Relaxed point defects in TaPd5Au2 (I4/mmm)

Each is one defect in a periodic cell, named by the atoms that it adds and removes. Nearby atoms may have rearranged, and its site needn't be the most stable one. Unless it was free, the lattice is the bulk crystal's, which may come from another functional.

One interstitial Si atom (Au18Pd45SiTa9), relaxed in r2SCAN with the lattice free:
73
Lattice="-5.9912 -5.9912 8.0523 5.9912 -5.9912 8.0523 -23.9648 0 16.1046" pbc="T T T"
Au -1.997 -1.997 4.56
Pd 2.007 -4.005 6.135
Pd -1.997 -4.097 6.225
Pd -4.097 -1.997 6.225
Pd -4.004 -4.004 8.034
Pd 0.01 -4.004 8.034
Ta -9.955 -1.997 8.067
Ta -6.021 -1.997 8.067
Pd -3.971 -5.972 9.91
Pd -0.022 -5.972 9.91
Pd -7.988 -5.807 9.924
Pd -10.005 -3.972 9.91
Pd -5.971 -3.972 9.91
Pd -11.999 -1.997 9.904
Au -3.958 -7.988 12.01
Au -0.036 -7.988 12.01
Au -11.986 -3.991 11.97
Au -7.988 -3.958 12.01
Au -1.997 -5.966 12.141
Au -13.979 -1.997 12.148
Au -9.99 -5.986 12.157
Au -5.986 -5.986 12.157
Pd -0.009 -9.997 14.188
Pd -1.997 -7.988 14.181
Pd -11.992 -5.98 14.188
Pd -3.984 -5.98 14.188
Pd -13.979 -3.985 14.223
Pd -9.996 -3.985 14.188
Pd -15.967 -1.997 14.223
Pd -5.888 -7.988 14.278
Pd -7.988 -5.888 14.278
Pd -1.997 -9.943 16.049
Pd -13.979 -6.034 16.049
Ta -16.033 -4.051 16.025
Ta -11.926 -4.051 16.025
Pd -18.016 -1.997 16.049
Ta -7.988 -7.988 16.09
Pd -9.995 -5.981 16.087
Ta -19.97 -3.964 16.119
Pd -7.988 -9.969 17.957
Pd -13.979 -7.988 17.993
Pd -9.969 -7.988 17.957
Pd -19.97 -6.008 17.957
Pd -15.996 -6.014 17.962
Pd -11.963 -6.014 17.962
Pd -21.945 -4.014 17.962
Pd -17.996 -4.014 17.962
Pd -23.78 -1.997 17.976
Au -9.982 -9.982 20.022
Au -21.964 -5.995 20.022
Au -17.977 -5.995 20.022
Au -13.979 -6.027 20.062
Au -16.001 -7.988 20.193
Au -11.957 -7.988 20.193
Au -23.96 -3.999 20.209
Au -19.97 -4.019 20.193
Pd -11.971 -9.976 22.24
Pd -13.979 -7.988 22.233
Pd -23.953 -6.001 22.24
Pd -15.987 -6.001 22.24
Pd -17.982 -7.988 22.275
Pd -19.97 -6 22.275
Pd -11.972 -11.973 24.139
Pd -19.97 -7.988 24.126
Pd -15.934 -7.988 24.101
Ta -22.024 -5.935 24.077
Ta -25.962 -6.021 24.171
Pd -19.97 -10.17 26.028
Pd -25.962 -7.988 26.045
Pd -22.152 -7.988 26.028
Si -19.97 -7.988 26.47
Au -21.973 -9.991 28.261
Ta -23.908 -11.926 32.129
